Relaxed crystal structures

CuAlS2 (P-4m2), relaxed in r2SCAN+rVV10:
{"group": "P-4m2", "cell": {"a": 3.697, "c": 5.301}, "sites": [["Cu", "1a", 0, 0, 0], ["Al", "1c", 0.5, 0.5, 0.5], ["S", "2g", 0, 0.5, 0.2524]]}

Al2AsSCl (Pmm2), relaxed in r2SCAN+rVV10:
{"group": "Pmm2", "cell": {"a": 3.785, "b": 3.815, "c": 8.969}, "sites": [["As", "1a", 0, 0, 0], ["Al", "1b", 0, 0.5, 0.1751], ["S", "1d", 0.5, 0.5, 0.305], ["Al", "1c", 0.5, 0, 0.8471], ["Cl", "1d", 0.5, 0.5, 0.6963]]}

CuAlS2 (Pna21), relaxed in r2SCAN+rVV10:
{"group": "Pna2_1", "cell": {"a": 6.393, "b": 7.42, "c": 6.133}, "sites": [["Al", "4a", 0.0796, 0.1252, 0], ["Cu", "4a", 0.0897, 0.6246, 0.0072], ["S", "4a", 0.0757, 0.1244, 0.3692], ["S", "4a", 0.087, 0.6261, 0.3789]]}
